Relaxed structures from a DFT study of an O vacancy near the interface of HfO2/SiO2 on Si(001)

They can include metastable forms and reference structures, such as a clean host or a free molecule. Learned potentials proposed many of the starting structures, and made any amorphous part.

A periodic cell (H4Hf33O129Si122, charge +2), relaxed in r2SCAN:
288
Lattice="10.8885 0 0 0 10.8885 0 1.0762 -0.3654 37.9438" pbc="T T T"
O 2.843 2.755 0.099
O 8.311 8.134 0.154
Si 9.459 9.285 0.24
Si 4.031 3.871 0.257
Si 1.589 1.753 0.398
Si 2.005 7.071 0.362
Si 4.098 9.409 0.395
Si 7.201 6.989 0.474
Si 7.514 1.821 0.55
Si 9.182 3.606 0.58
Si 0.242 8.175 1.527
Si 2.827 0.078 1.597
Si 5.674 2.807 1.631
Si 8.489 0.046 1.697
Si 3.037 5.488 1.702
Si 5.633 8.222 1.72
Si 0.103 2.796 1.833
Si 8.313 5.414 1.78
Si 4.269 1.412 2.961
Si 9.783 6.829 2.986
Si 1.527 9.566 2.986
Si 7.032 9.605 3.03
Si 6.924 4.138 3.14
Si 1.561 4.192 3.056
Si 4.344 6.837 3.116
Si 9.783 1.331 3.182
Si 5.632 0.068 4.372
Si 8.347 2.749 4.431
Si 2.931 2.778 4.367
Si 0.218 5.531 4.431
Si 2.914 8.229 4.375
Si 8.406 8.207 4.36
Si 0.26 -0.01 4.486
Si 5.651 5.505 4.525
Si 1.609 1.418 5.785
Si 6.976 1.411 5.778
Si 4.253 4.124 5.797
Si 9.732 4.14 5.769
Si 1.568 6.893 5.778
Si 7.061 6.882 5.8
Si 9.735 9.544 5.792
Si 4.285 9.589 5.757
Si 8.365 0.054 7.108
Si 0.216 2.781 7.128
Si 5.631 2.776 7.149
Si 2.916 5.524 7.13
Si 5.667 8.244 7.133
Si 2.955 0.068 7.163
Si 8.398 5.505 7.168
Si 0.21 8.212 7.168
Si 4.304 1.432 8.549
Si 9.72 1.418 8.477
Si 7 4.138 8.502
Si 1.563 4.174 8.49
Si 4.296 6.868 8.489
Si 1.573 9.586 8.511
Si 7.028 9.612 8.5
Si 9.748 6.868 8.553
Si 11.061 0.048 9.843
Si 5.701 0.079 9.888
Si 2.93 2.844 9.86
Si 8.356 2.768 9.857
Si 5.648 5.509 9.863
Si 11.115 5.504 9.897
Si 2.962 8.239 9.867
Si 8.374 8.265 9.883
Si 1.529 1.454 11.127
Si 9.701 4.141 11.205
Si 1.6 6.887 11.24
Si 6.988 6.902 11.208
Si 4.357 9.593 11.226
Si 7.04 1.423 11.301
Si 4.304 4.175 11.276
Si 9.712 9.623 11.294
Si 2.974 0.164 12.418
Si 11.015 2.717 12.526
Si 8.373 5.571 12.531
Si 5.671 2.8 12.644
Si 2.966 5.572 12.643
Si 11.129 8.259 12.591
Si 8.345 0.056 12.747
Si 5.694 8.232 12.665
Si 1.523 4.103 13.765
Si 1.668 9.704 13.773
Si 4.296 1.389 13.948
Si 7.023 4.246 13.938
Si 9.756 6.89 13.933
Si 9.716 1.426 14.102
Si 4.263 6.968 14.105
Si 7.023 9.554 14.175
Si 2.65 2.586 15.1
Si 10.932 5.263 15.111
Si 0.575 0.281 15.221
Si 3.309 8.855 15.213
Si 8.618 3.181 15.27
Si 5.938 5.84 15.306
Si 5.118 10.477 15.252
Si 8.291 7.933 15.468
O 1.601 1.471 15.701
O 9.808 4.209 15.777
O 7.101 6.863 15.82
H 0.836 5.905 16.187
O 3.125 3.407 16.447
O 11.241 10.309 16.615
H 5.371 0.01 16.665
O 7.746 2.798 16.656
O 2.561 8.707 16.705
O 5.42 5.307 16.809
O 9 8.152 16.966
Si 1.366 9.43 17.537
Si 2.612 3.462 17.967
O 10.094 5.958 18.026
O 1.072 3.984 18.093
Si 7.845 2.914 18.234
Si 9.903 7.564 18.176
Si 5.197 4.987 18.316
O 11.338 8.297 18.25
O 2.836 2.031 18.666
O 9.263 3.54 18.672
O 3.727 4.466 18.672
Si 10.568 4.568 18.701
O 2.071 10.353 18.671
O 6.493 3.857 18.862
O 7.466 1.57 18.99
Si 2.194 0.828 19.526
O 5.722 5.917 19.594
O 9.174 7.777 19.639
O 0.692 1.359 19.893
O 6.748 10.107 19.885
Si 7.632 0.544 20.225
O 9.237 0.287 20.317
O 10.804 4.81 20.272
Si 6.388 4.641 20.441
O 3.064 0.552 20.859
Si 10.485 1.035 21.006
Hf 5.793 8.943 21.128
O 7.782 4.703 21.158
Si 9.076 7.843 21.23
O 5.217 4.014 21.349
O 4.101 8.037 21.472
O 3.136 5.67 21.597
O 7.42 7.876 21.648
O 7.165 1.114 21.653
O 10.057 2.379 21.883
Hf 9.802 4.431 21.861
O 1.457 7.746 21.971
O 9.799 8.986 22.04
Si 3.817 4.304 22.128
O 9.386 6.499 22.123
O 11.132 0.218 22.246
O 2.811 3.061 22.152
Si 2.922 7.165 22.198
O 5.337 10.221 22.529
Hf 3.152 0.953 22.797
O 11.316 4.756 23.132
Hf 11.499 9.184 23.11
O 2.604 9.854 23.242
Hf 7.597 6.522 23.36
Hf 6.593 0.783 23.55
O 4.911 1.88 23.57
O 1.595 1.733 23.742
O 6.463 4.919 23.736
O 3.828 4.563 23.773
Hf 10.447 1.477 23.947
O 8.87 4.778 23.942
O 3.306 7.231 23.863
O 5.836 7.504 23.887
O 8.408 1.908 23.985
Hf 1.86 3.746 24.185
Hf 4.4 9.148 24.164
O 11.45 7.756 24.611
Hf 10.424 5.964 24.739
O 10.647 10.541 24.696
O 8.69 7.372 24.756
O 6.237 10.063 24.841
Hf 5.025 5.842 24.921
O 3.727 0.244 25.03
Hf 7.492 3.53 24.994
O 10.995 3.007 25.233
O 1.377 5.416 25.443
O 6.585 1.59 25.531
Hf 4.544 2.12 25.738
O 5.571 3.937 25.846
O 2.73 2.947 25.878
Hf 2.139 7.252 25.99
O 3.714 8.687 26.013
O 6.694 6.192 26.241
O 3.745 5.97 26.429
O 8.595 9.708 26.485
O 9.788 5.948 26.593
O 1.457 0.714 26.816
Hf 8.281 7.529 26.793
O 1.269 9.056 26.831
Hf 10.508 10.366 26.788
Hf 6.81 10.576 26.753
O 7.983 3.696 26.87
Hf 2.995 10.398 26.914
O 9.916 1.396 27.006
Hf 0.926 2.65 27.177
O 4.693 0.79 27.324
O 6.491 8.742 27.528
Hf 6.501 4.856 27.86
O 1.95 6.853 28.027
O 9.952 7.895 28.005
O 7.265 1.065 28.167
O 10.374 3.862 28.172
O 2.24 3.734 28.289
Hf 8.866 2.434 28.373
O 4.913 3.58 28.367
Hf 3.37 5.414 28.466
O 7.999 6.137 28.501
Hf 9.938 5.794 28.763
O 5.219 6.324 28.789
O 2.756 9.669 28.849
O 10.616 10.283 28.842
Hf 0.821 8.455 28.968
Hf 5.598 1.818 29.205
O 0.918 1.817 29.301
O 7.298 3.43 29.371
Hf 5.752 8.271 29.382
O 5.408 10.435 29.634
O 3.72 1.46 29.856
O 11.079 6.872 30.076
O 9.28 1.84 30.248
Hf 2.344 2.924 30.193
O 2.916 5.058 30.34
O 7.367 8.154 30.35
Hf 3.604 10.32 30.512
Hf 10.893 0.44 30.58
O 9.531 4.642 30.698
O 4.386 8.424 30.853
O 0.894 9.315 30.859
O 5.835 2.476 31.205
Hf 7.918 3.216 31.394
O 1.929 0.826 31.57
O 1.039 3.657 31.615
Si 10.565 4.477 31.93
Si 7.705 8.357 31.924
O 3.487 3.338 32.044
O 7.055 4.895 32.05
O 2.392 7.173 32.231
O 9.169 7.789 32.159
Hf 11.16 7.833 32.153
O 9.869 0.06 32.254
O 7.465 9.906 32.291
Si 4.82 2.561 32.494
Hf 2.514 5.15 32.461
O 7.789 1.66 32.582
O 11.23 5.78 32.597
O 6.486 7.55 32.732
O 3.186 9.801 32.655
O 4.25 1.067 32.825
Si 8.395 0.208 32.912
O 4.708 5.906 32.924
Si 2.73 0.442 32.971
O 9.728 3.57 33.019
Hf 4.046 7.916 32.958
Si 6.361 5.898 33.084
O 5.432 3.279 33.816
O 11.175 8.706 33.909
O 1.913 0.753 34.288
O 2.423 5.187 34.407
O 8.242 0.046 34.53
O 7.172 5.804 34.488
Si 9.962 3.419 34.698
O 3.394 7.597 34.79
O 11.49 2.861 35.014
O 8.759 2.494 35.202
O 9.623 4.899 35.234
O 9.238 7.454 35.204
O 3.472 2.519 35.277
Si 1.94 1.939 35.418
Si 5.099 2.778 35.361
Si 2.418 6.439 35.439
Si 10.729 8.131 35.353
Si 7.794 1.226 35.548
O 6.18 1.547 35.498
Si 8.472 6.044 35.458
O 11.797 6.965 35.693
O 5.427 3.802 36.582
O 10.798 9.223 36.575
O 1.849 1.272 36.886
O 2.853 5.897 36.9
O 8.156 0.793 37.046
O 7.864 5.989 36.958
H 5.821 9.618 37.128
H 10.736 3.656 37.187
O 4.093 7.908 37.85

A periodic cell (H4Hf33O129Si122), relaxed in r2SCAN:
288
Lattice="10.8885 0 0 0 10.8885 0 1.0762 -0.3654 37.9438" pbc="T T T"
O 2.866 2.733 0.13
O 8.331 8.116 0.182
Si 9.474 9.273 0.241
Si 4.046 3.859 0.269
Si 1.602 1.739 0.406
Si 2.018 7.054 0.355
Si 4.119 9.392 0.405
Si 7.525 1.804 0.549
Si 7.213 6.975 0.481
Si 9.198 3.586 0.59
Si 0.259 8.156 1.526
Si 2.842 0.058 1.602
Si 5.691 2.789 1.639
Si 8.501 0.027 1.698
Si 3.045 5.47 1.704
Si 5.65 8.203 1.733
Si 0.117 2.774 1.844
Si 8.325 5.392 1.785
Si 4.289 1.386 2.966
Si 9.803 6.803 2.986
Si 1.546 9.537 2.989
Si 7.053 9.582 3.036
Si 6.944 4.111 3.149
Si 1.58 4.167 3.061
Si 4.359 6.81 3.118
Si 9.799 1.302 3.184
Si 5.65 0.037 4.377
Si 2.949 2.748 4.37
Si 8.367 2.716 4.434
Si 0.235 5.501 4.433
Si 2.932 8.198 4.379
Si 8.425 8.177 4.362
Si 0.276 -0.042 4.486
Si 5.665 5.476 4.527
Si 1.628 1.382 5.785
Si 7.001 1.373 5.78
Si 4.273 4.091 5.8
Si 9.754 4.101 5.771
Si 7.079 6.846 5.801
Si 1.589 6.855 5.78
Si 9.757 9.508 5.793
Si 4.307 9.552 5.759
Si 8.386 0.01 7.114
Si 0.237 2.74 7.132
Si 5.658 2.741 7.142
Si 2.934 5.484 7.136
Si 5.686 8.203 7.138
Si 2.975 0.029 7.16
Si 8.416 5.462 7.164
Si 0.23 8.171 7.165
Si 4.336 1.39 8.532
Si 9.741 1.373 8.482
Si 1.586 4.128 8.496
Si 7.024 4.094 8.504
Si 4.32 6.822 8.497
Si 9.769 6.819 8.543
Si 1.596 9.539 8.506
Si 7.053 9.56 8.507
Si 11.084 -0.008 9.839
Si 2.976 2.798 9.847
Si 5.722 0.038 9.879
Si 8.375 2.721 9.863
Si 5.676 5.46 9.87
Si 11.125 5.455 9.895
Si 2.98 8.193 9.869
Si 8.396 8.195 9.885
Si 1.582 1.395 11.091
Si 9.712 4.097 11.212
Si 1.614 6.832 11.234
Si 7.019 6.833 11.232
Si 4.385 9.549 11.215
Si 7.056 1.371 11.303
Si 4.343 4.119 11.283
Si 9.736 9.551 11.283
Si 3 0.108 12.415
Si 11.079 2.665 12.462
Si 2.994 5.524 12.626
Si 8.373 5.486 12.589
Si 11.142 8.188 12.598
Si 8.363 -0.023 12.72
Si 5.706 2.747 12.672
Si 5.717 8.192 12.653
Si 1.56 4.044 13.733
Si 1.702 9.629 13.758
Si 4.311 1.332 13.953
Si 9.799 1.344 13.977
Si 7.041 4.151 14.037
Si 9.772 6.827 13.963
Si 4.29 6.926 14.071
Si 7.046 9.491 14.182
Si 2.658 2.532 15.103
Si 10.975 5.186 15.099
Si 0.593 0.2 15.186
Si 8.732 3.005 15.227
Si 3.325 8.794 15.222
Si 5.136 10.418 15.253
Si 5.885 5.78 15.351
Si 8.288 7.855 15.505
O 1.605 1.4 15.651
O 9.879 4.092 15.716
O 7.096 6.782 15.799
H 0.897 5.81 16.169
O 3.091 3.365 16.433
O 8.103 2.301 16.562
O 11.227 10.235 16.57
H 5.397 -0.043 16.658
O 2.554 8.678 16.696
O 5.167 5.415 16.766
O 8.959 8.085 17.003
Si 1.332 9.364 17.535
O 10.078 5.871 17.947
Si 2.644 3.411 17.988
Si 7.851 2.759 18.093
O 6.539 3.697 18.137
O 1.105 3.965 18.126
Si 5.337 4.774 18.233
Si 9.879 7.46 18.199
O 11.312 8.206 18.206
O 2.758 1.919 18.579
O 9.256 3.441 18.594
O 3.845 4.278 18.681
Si 10.534 4.481 18.669
O 1.978 10.284 18.695
O 7.415 1.487 18.968
O 5.877 5.83 19.355
Si 2.104 0.789 19.516
O 9.199 7.636 19.684
O 0.606 1.34 19.865
O 6.71 10.015 19.989
Si 7.55 0.508 20.239
O 10.714 4.802 20.232
O 9.165 0.287 20.376
O 2.962 0.581 20.861
Si 10.412 1.071 21.012
Si 6.203 5.579 20.958
O 7.742 5.012 21.327
Si 9.272 7.898 21.276
Hf 5.924 8.719 21.25
O 5.222 4.295 21.393
O 7.098 1.158 21.642
O 3.061 5.739 21.664
O 4.059 8.179 21.711
Hf 9.706 4.481 21.834
O 10.152 9.09 21.765
O 9.978 2.436 21.854
O 7.753 8.214 21.884
O 2.835 3.127 22.138
O 1.454 7.773 22.08
Si 3.818 4.391 22.156
O 11.119 0.351 22.289
O 9.568 6.6 22.257
Si 2.907 7.208 22.304
O 5.441 10.172 22.552
Hf 3.115 1.048 22.773
O 11.261 4.747 23.125
Hf 0.666 9.292 23.136
Hf 7.548 6.485 23.202
O 2.603 9.95 23.26
Hf 6.564 0.803 23.519
O 4.89 1.911 23.55
O 1.589 1.831 23.755
O 3.803 4.608 23.823
O 6.425 4.929 23.846
Hf 10.424 1.568 23.931
O 8.837 4.783 23.93
O 5.829 7.542 23.904
O 8.387 1.931 23.996
O 3.275 7.245 23.976
Hf 4.418 9.167 24.109
Hf 1.832 3.838 24.191
Hf 10.374 6.067 24.636
O 11.412 7.867 24.64
O 8.61 7.381 24.716
O 10.626 10.637 24.71
O 6.18 10.112 24.892
Hf 7.479 3.559 25.013
Hf 5.015 5.911 24.962
O 3.687 0.328 25.056
O 10.976 3.053 25.266
O 1.321 5.505 25.406
O 6.552 1.642 25.527
Hf 4.513 2.178 25.709
O 2.7 3.017 25.906
O 5.554 3.986 25.95
Hf 2.111 7.317 25.979
O 3.695 8.751 26.007
O 6.625 6.282 26.32
O 3.702 6.009 26.466
O 9.754 6.011 26.536
O 8.584 9.753 26.465
Hf 6.811 -0.254 26.744
Hf 8.26 7.559 26.718
O 1.436 0.763 26.846
O 1.261 9.12 26.845
Hf 10.495 10.412 26.775
O 7.965 3.752 26.9
Hf 3 10.46 26.891
O 9.895 1.438 27.041
Hf 0.913 2.699 27.159
O 4.659 0.896 27.347
O 6.474 8.823 27.55
Hf 6.469 4.907 27.878
O 1.897 6.893 28.038
O 9.953 7.945 27.971
O 7.239 1.129 28.179
O 10.36 3.917 28.175
O 2.206 3.795 28.309
Hf 8.849 2.496 28.373
O 4.868 3.676 28.477
Hf 3.345 5.475 28.471
O 8.002 6.165 28.506
Hf 9.935 5.866 28.696
O 5.188 6.396 28.824
O 2.753 9.701 28.851
O 10.595 10.329 28.856
Hf 11.693 8.508 28.955
Hf 5.569 1.873 29.2
O 0.903 1.868 29.338
O 7.27 3.465 29.396
Hf 5.743 8.329 29.377
O 5.381 10.485 29.653
O 3.699 1.501 29.892
O 11.026 6.942 30.086
Hf 2.338 2.977 30.188
O 9.256 1.874 30.262
O 2.871 5.125 30.362
O 7.356 8.196 30.361
Hf 3.573 10.356 30.509
Hf 10.877 0.487 30.572
O 9.515 4.655 30.724
O 4.385 8.47 30.881
O 0.904 9.36 30.865
O 5.833 2.492 31.233
Hf 7.907 3.247 31.384
O 1.915 0.856 31.6
O 1.039 3.686 31.642
Si 10.557 4.502 31.939
Si 7.689 8.405 31.929
O 3.492 3.392 32.05
O 7.053 4.928 32.072
Hf 11.143 7.868 32.121
O 2.376 7.216 32.246
O 9.152 7.847 32.191
O 9.863 0.087 32.264
O 7.442 9.954 32.3
Hf 2.495 5.189 32.446
Si 4.811 2.599 32.504
O 7.797 1.71 32.62
O 11.217 5.817 32.597
O 3.188 9.839 32.688
O 6.483 7.592 32.753
Si 8.391 0.247 32.911
O 4.23 1.123 32.881
O 4.706 5.946 32.938
Hf 4.038 7.955 32.947
Si 2.72 0.475 32.986
O 9.748 3.596 33.055
Si 6.357 5.939 33.089
O 5.424 3.313 33.837
O 11.181 8.714 33.914
O 1.906 0.777 34.313
O 2.416 5.205 34.41
O 8.248 0.067 34.536
O 7.169 5.837 34.502
Si 9.97 3.442 34.715
O 3.396 7.624 34.805
O 11.494 2.885 35.062
O 8.775 2.514 35.245
O 9.242 7.469 35.232
O 3.473 2.541 35.323
O 9.624 4.916 35.271
Si 10.74 8.139 35.349
Si 1.942 1.958 35.436
Si 5.101 2.797 35.366
Si 2.425 6.458 35.43
Si 7.801 1.244 35.549
O 6.187 1.57 35.515
Si 8.471 6.062 35.464
O 11.806 6.982 35.725
O 5.434 3.808 36.605
O 10.799 9.228 36.587
O 1.857 1.273 36.905
O 2.864 5.896 36.895
O 7.859 5.998 36.969
O 8.154 0.788 37.05
H 5.846 9.6 37.141
H 10.762 3.649 37.207
O 4.116 7.89 37.868

A periodic cell (H4Hf33O129Si122, charge +2), relaxed in r2SCAN:
288
Lattice="10.8885 0 0 0 10.8885 0 1.0762 -0.3654 37.9438" pbc="T T T"
O 2.856 2.743 0.164
Si 4.04 3.862 0.248
O 8.331 8.119 0.213
Si 9.473 9.274 0.22
Si 2.021 7.054 0.33
Si 1.593 1.74 0.394
Si 4.124 9.399 0.388
Si 7.527 1.808 0.526
Si 7.213 6.971 0.467
Si 9.205 3.595 0.572
Si 0.265 8.161 1.53
Si 2.848 0.063 1.604
Si 5.695 2.795 1.641
Si 8.503 0.036 1.698
Si 3.046 5.477 1.708
Si 5.652 8.209 1.732
Si 0.112 2.782 1.85
Si 8.333 5.392 1.788
Si 4.293 1.393 2.957
Si 9.808 6.809 2.976
Si 1.55 9.546 2.984
Si 7.059 9.587 3.026
Si 6.947 4.117 3.147
Si 1.583 4.172 3.051
Si 4.361 6.82 3.112
Si 9.798 1.31 3.183
Si 5.659 0.048 4.382
Si 2.956 2.756 4.379
Si 0.239 5.508 4.44
Si 2.936 8.21 4.391
Si 8.432 8.185 4.369
Si 0.281 -0.033 4.494
Si 8.372 2.726 4.45
Si 5.668 5.485 4.534
Si 1.633 1.392 5.786
Si 7.007 1.38 5.786
Si 4.279 4.1 5.804
Si 9.762 4.113 5.776
Si 1.595 6.862 5.781
Si 7.085 6.856 5.799
Si 9.764 9.516 5.795
Si 4.316 9.566 5.759
Si 8.394 0.017 7.132
Si 0.247 2.754 7.149
Si 2.986 0.043 7.174
Si 5.667 2.752 7.159
Si 2.941 5.493 7.153
Si 8.424 5.475 7.179
Si 0.237 8.181 7.18
Si 5.697 8.217 7.151
Si 4.345 1.403 8.545
Si 9.75 1.386 8.486
Si 1.594 4.14 8.513
Si 7.035 4.107 8.511
Si 4.332 6.834 8.5
Si 1.608 9.553 8.508
Si 7.061 9.569 8.523
Si 9.777 6.833 8.554
Si 11.096 0.008 9.853
Si 5.734 0.055 9.907
Si 8.388 2.735 9.882
Si 2.988 2.812 9.876
Si 5.686 5.474 9.889
Si 11.134 5.472 9.924
Si 2.995 8.21 9.879
Si 8.405 8.203 9.914
Si 1.593 1.406 11.107
Si 9.719 4.109 11.232
Si 1.637 6.854 11.241
Si 4.398 9.557 11.227
Si 7.071 1.397 11.322
Si 4.36 4.135 11.305
Si 7.029 6.837 11.254
Si 9.75 9.572 11.291
Si 3.012 0.121 12.444
Si 11.097 2.682 12.496
Si 8.368 5.477 12.636
Si 11.165 8.213 12.608
Si 8.384 0.003 12.738
Si 5.727 2.774 12.713
Si 3.013 5.551 12.65
Si 5.73 8.205 12.68
Si 1.578 4.075 13.747
Si 1.716 9.649 13.785
Si 9.796 6.837 13.937
Si 4.33 1.348 13.967
Si 9.819 1.362 14.003
Si 7.039 4.159 14.121
Si 4.306 6.947 14.101
Si 7.061 9.52 14.18
Si 2.696 2.582 15.129
Si 10.988 5.213 15.119
Si 0.628 0.242 15.23
Si 8.754 2.998 15.303
Si 3.34 8.814 15.255
Si 5.159 10.443 15.279
Si 5.9 5.837 15.444
Si 8.338 7.893 15.472
O 1.631 1.457 15.659
O 9.891 4.119 15.717
O 7.154 6.822 15.773
H 0.907 5.85 16.18
O 3.162 3.422 16.436
O 11.287 10.296 16.616
H 5.438 -0.014 16.678
O 8.193 2.269 16.652
O 2.567 8.684 16.715
O 5.211 5.622 16.9
O 9.061 8.14 16.922
Si 1.385 9.412 17.583
Si 2.733 3.465 18.007
O 6.638 3.816 18
O 10.167 5.96 17.997
Si 7.945 2.883 18.147
O 1.209 4.051 18.143
Si 9.905 7.546 18.189
Si 5.426 4.851 18.312
O 11.33 8.304 18.276
O 9.387 3.521 18.54
O 2.85 1.959 18.567
O 3.941 4.301 18.706
Si 10.642 4.565 18.707
O 2.101 10.323 18.704
O 7.463 1.753 19.192
Si 2.225 0.831 19.527
O 6.761 10.104 19.543
O 5.977 5.723 19.565
O 9.074 7.795 19.571
O 0.73 1.374 19.875
Si 7.691 0.45 20.088
O 9.297 0.267 20.183
O 10.798 4.824 20.278
O 3.097 0.607 20.862
Si 10.493 1.038 20.955
O 7.821 4.244 21.015
Si 6.444 5.134 21.055
Si 8.981 7.908 21.172
Hf 5.882 9.441 21.188
O 5.233 4.064 21.474
O 7.136 0.415 21.646
O 3.264 5.811 21.597
O 4.317 8.254 21.711
O 7.413 8.267 21.705
O 10.03 2.363 21.827
Hf 9.676 4.422 21.799
O 1.616 7.886 21.896
O 9.934 8.915 21.903
O 9.136 6.486 21.967
O 11.087 0.222 22.216
O 2.794 3.164 22.18
Si 3.831 4.398 22.175
Si 3.061 7.296 22.205
O 5.021 10.559 22.658
Hf 3.188 1.027 22.819
O 11.235 4.804 23.131
Hf 11.521 9.199 23.065
Hf 7.432 6.588 23.284
O 2.534 9.963 23.321
Hf 6.525 0.845 23.625
O 1.547 1.782 23.708
O 4.906 2.053 23.671
O 3.745 4.67 23.826
O 6.401 4.963 23.841
Hf 10.414 1.511 23.875
O 8.32 1.976 23.897
O 8.798 4.812 23.905
O 3.279 7.301 23.904
O 5.799 7.57 24.02
Hf 1.793 3.809 24.143
Hf 4.352 9.203 24.145
O 11.416 7.776 24.555
Hf 10.341 5.995 24.701
O 8.663 7.399 24.727
O 10.577 10.599 24.675
O 6.241 10.111 24.814
Hf 7.465 3.585 24.997
Hf 4.972 5.91 24.982
O 3.719 0.336 25.079
O 10.926 3.026 25.212
O 1.301 5.457 25.453
O 6.568 1.626 25.592
Hf 4.499 2.213 25.799
O 2.664 2.995 25.872
O 5.542 4.004 25.931
Hf 2.07 7.297 25.956
O 3.652 8.748 26.009
O 6.635 6.248 26.317
O 3.669 6.023 26.465
O 8.553 9.738 26.493
O 9.713 5.965 26.579
Hf 8.239 7.545 26.738
Hf 10.465 10.415 26.746
O 1.405 0.758 26.822
O 1.206 9.094 26.812
Hf 6.778 10.616 26.76
O 7.942 3.724 26.895
Hf 2.96 10.451 26.897
O 9.869 1.437 27.016
Hf 0.871 2.698 27.124
O 4.654 0.832 27.373
O 6.428 8.788 27.533
Hf 6.447 4.874 27.881
O 1.86 6.881 28.024
O 9.905 7.903 27.999
O 7.236 1.065 28.207
O 10.335 3.89 28.18
O 2.187 3.766 28.29
Hf 8.824 2.469 28.371
O 4.854 3.576 28.401
Hf 3.289 5.465 28.459
O 7.959 6.138 28.533
Hf 9.89 5.832 28.733
O 5.15 6.342 28.815
O 2.709 9.681 28.831
O 10.566 10.311 28.834
Hf 11.65 8.489 28.939
Hf 5.553 1.817 29.209
O 0.881 1.84 29.327
O 7.243 3.432 29.394
Hf 5.713 8.288 29.37
O 5.347 10.436 29.66
O 3.677 1.464 29.9
O 11.012 6.918 30.093
Hf 2.314 2.944 30.174
O 9.234 1.858 30.265
O 2.853 5.096 30.351
O 7.326 8.182 30.358
Hf 3.531 10.316 30.499
Hf 10.851 0.463 30.559
O 9.49 4.637 30.726
O 0.884 9.34 30.849
O 4.341 8.423 30.862
O 5.812 2.461 31.234
Hf 7.882 3.218 31.382
O 1.889 0.831 31.601
O 1.018 3.667 31.63
Si 10.539 4.48 31.936
Si 7.667 8.387 31.924
O 3.468 3.367 32.045
O 7.037 4.901 32.076
Hf 11.122 7.844 32.103
O 2.353 7.189 32.245
O 9.13 7.828 32.189
O 9.843 0.061 32.257
O 7.418 9.933 32.307
Hf 2.473 5.164 32.435
Si 4.786 2.575 32.499
O 7.78 1.691 32.633
O 11.196 5.793 32.599
O 6.46 7.57 32.746
O 3.173 9.816 32.679
Si 8.375 0.223 32.908
O 4.206 1.107 32.901
O 4.687 5.921 32.938
Hf 4.021 7.93 32.931
Si 2.7 0.452 32.981
O 9.735 3.572 33.056
Si 6.337 5.918 33.083
O 5.404 3.296 33.831
O 11.175 8.691 33.905
O 1.893 0.754 34.318
O 2.393 5.183 34.407
O 8.239 0.047 34.54
O 7.154 5.824 34.503
Si 9.957 3.425 34.708
O 3.383 7.608 34.801
O 11.48 2.868 35.073
O 9.233 7.456 35.243
O 3.461 2.524 35.343
O 8.767 2.5 35.26
O 9.612 4.899 35.274
Si 10.734 8.121 35.333
Si 1.928 1.942 35.427
Si 5.088 2.78 35.352
Si 8.461 6.046 35.449
Si 2.412 6.443 35.413
Si 7.79 1.23 35.538
O 6.176 1.56 35.525
O 11.799 6.972 35.744
O 5.422 3.798 36.597
O 10.789 9.22 36.576
O 1.844 1.267 36.911
O 2.863 5.888 36.888
O 7.857 5.989 36.969
O 8.138 0.776 37.052
H 5.85 9.608 37.126
H 10.79 3.677 37.205
O 4.12 7.893 37.872
